Relaxed surfaces of CdBeS2 (I-42d)

Miller indices refer to the conventional cell with roughly a = 5.5 Å, c = 9.9 Å. A slab's termination, or an adsorbate's site, needn't be the most stable one. Unless it was free, the lattice is the bulk crystal's, which may come from another functional.

A (102) slab (12 Be, 12 Cd and 24 S atoms), relaxed in r2SCAN+rVV10:
48
Lattice="5.4563 0 0 0 14.885 0 0 0 24.1306" pbc="T T F"
S 4.224 2.172 7.074
S 4.474 5.557 7.282
S 3.738 12.972 7.303
S 3.987 8.909 7.562
Cd 5.196 0.017 7.751
Be 5.193 3.759 7.846
Cd 5.171 11.046 7.814
Be 5.189 7.336 7.929
Cd 2.823 1.757 9.14
Cd 2.79 5.487 9.131
S 1.358 7.544 9.137
Be 2.759 9.143 9.234
Be 2.825 12.868 9.176
S 1.113 3.606 9.343
S 1.754 11.016 9.252
S 1.485 14.508 9.488
S 4.182 12.981 10.852
S 4.508 1.572 11.079
S 3.792 9.038 11.139
Be 0.089 14.597 11.126
Be 0.052 3.448 11.185
Cd 0.103 10.861 11.193
S 4.103 5.034 11.312
Cd 0.021 7.145 11.268
S 1.375 3.572 12.819
Cd 2.749 1.461 12.863
Be 2.78 5.157 12.945
Cd 2.831 12.63 12.937
Be 2.817 8.893 13.004
S 1.064 14.453 12.992
S 1.78 7.033 13.051
S 1.454 10.509 13.278
S 4.213 8.982 14.643
S 3.841 4.999 14.788
S 4.483 12.475 14.879
Be 0.031 14.347 14.896
S 4.086 1.062 14.994
Cd 0.061 3.118 14.999
Cd 0.095 6.848 14.991
Be 0.097 10.622 14.955
Be 2.461 1.269 16.201
Be 2.465 4.846 16.284
Cd 2.442 12.445 16.317
Cd 2.468 8.588 16.38
S 1.259 14.581 16.569
S 1.746 3.049 16.848
S 1.01 10.519 16.827
S 1.495 6.434 17.057

A (110) slab (6 Be, 6 Cd and 12 S atoms), relaxed in r2SCAN+rVV10:
24
Lattice="6.3643 0 0 -1.6864 6.1368 0 0 0 24.518" pbc="T T F"
S -0.786 5.152 7.088
S 3.475 2.572 7.557
Cd 2.973 0.166 7.748
Be 5.354 3.31 7.855
S 0.352 2.435 9.105
Be 2.405 3.035 9.301
Cd -1.657 6.063 9.28
S 2.411 5.119 9.658
S 3.239 2.048 11.028
Cd -0.796 3.002 11.32
Be 1.537 6.079 11.332
S -0.504 5.514 11.497
S 2.678 5.514 13.021
Cd 2.386 3.002 13.198
Be -1.645 6.079 13.186
S 0.057 2.048 13.49
S -0.771 5.119 14.86
Be -0.777 3.035 15.217
Cd 1.525 6.063 15.238
S 3.534 2.435 15.413
Be 2.172 3.31 16.663
Cd 6.155 0.166 16.77
S 0.293 2.572 16.961
S 2.396 5.152 17.43
